Relaxed crystal structures

YGe3 (Cmcm), relaxed in vdW-DF-cx:
{"group": "Cmcm", "cell": {"a": 4.003, "b": 20.716, "c": 3.89}, "sites": [["Y", "4c", 0, 0.4184, 0.25], ["Ge", "4c", 0, 0.0395, 0.25], ["Ge", "4c", 0, 0.6911, 0.25], ["Ge", "4c", 0, 0.8111, 0.25]]}

Be3B (Cmcm), relaxed in r2SCAN+rVV10:
{"group": "Cmcm", "cell": {"a": 3.32, "b": 11.433, "c": 3.312}, "sites": [["B", "4c", 0, 0.8532, 0.25], ["Be", "4c", 0, 0.2478, 0.25], ["Be", "4c", 0, 0.0567, 0.25], ["Be", "4c", 0, 0.4309, 0.25]]}

LiBeB2 (Cmcm), relaxed in r2SCAN+rVV10:
{"group": "Cmcm", "cell": {"a": 3.522, "b": 14.274, "c": 2.572}, "sites": [["Li", "4c", 0, 0.4108, 0.25], ["Be", "4c", 0, 0.7383, 0.25], ["B", "4c", 0, 0.0398, 0.25], ["B", "4c", 0, 0.1562, 0.25]]}

BeAlB2 (Cmcm), relaxed in r2SCAN+rVV10:
{"group": "Cmcm", "cell": {"a": 3.167, "b": 13.575, "c": 3.076}, "sites": [["Al", "4c", 0, 0.4017, 0.25], ["Be", "4c", 0, 0.7522, 0.25], ["B", "4c", 0, 0.0323, 0.25], ["B", "4c", 0, 0.1585, 0.25]]}

LaIrSi2 (Cmcm), relaxed in r2SCAN+rVV10:
{"group": "Cmcm", "cell": {"a": 4.33, "b": 16.905, "c": 4.219}, "sites": [["La", "4c", 0, 0.1063, 0.25], ["Ir", "4c", 0, 0.3203, 0.25], ["Si", "4c", 0, 0.4602, 0.25], ["Si", "4c", 0, 0.7506, 0.25]]}

CaBeSi2 (Cmcm), relaxed in vdW-DF-cx:
{"group": "Cmcm", "cell": {"a": 4.038, "b": 16.444, "c": 4.012}, "sites": [["Ca", "4c", 0, 0.1047, 0.25], ["Si", "4c", 0, 0.3216, 0.25], ["Si", "4c", 0, 0.4644, 0.25], ["Be", "4c", 0, 0.7491, 0.25]]}

SrZnSi2 (Cmcm), relaxed in r2SCAN+rVV10:
{"group": "Cmcm", "cell": {"a": 4.464, "b": 16.863, "c": 4.289}, "sites": [["Sr", "4c", 0, 0.103, 0.25], ["Si", "4c", 0, 0.3278, 0.25], ["Si", "4c", 0, 0.4679, 0.25], ["Zn", "4c", 0, 0.7498, 0.25]]}

CaZnSi2 (Cmcm), relaxed in vdW-DF-cx:
{"group": "Cmcm", "cell": {"a": 4.175, "b": 16.932, "c": 4.195}, "sites": [["Ca", "4c", 0, 0.1, 0.25], ["Si", "4c", 0, 0.3312, 0.25], ["Si", "4c", 0, 0.4684, 0.25], ["Zn", "4c", 0, 0.7493, 0.25]]}

SrBeSi2 (Cmcm), relaxed in vdW-DF-cx:
{"group": "Cmcm", "cell": {"a": 4.272, "b": 16.523, "c": 4.126}, "sites": [["Sr", "4c", 0, 0.1068, 0.25], ["Si", "4c", 0, 0.3198, 0.25], ["Si", "4c", 0, 0.4647, 0.25], ["Be", "4c", 0, 0.7487, 0.25]]}

LiLaSn2 (Cmcm), relaxed in r2SCAN+rVV10:
{"group": "Cmcm", "cell": {"a": 4.583, "b": 19.227, "c": 4.525}, "sites": [["La", "4c", 0, 0.1063, 0.25], ["Li", "4c", 0, 0.3244, 0.25], ["Sn", "4c", 0, 0.4565, 0.25], ["Sn", "4c", 0, 0.7504, 0.25]]}
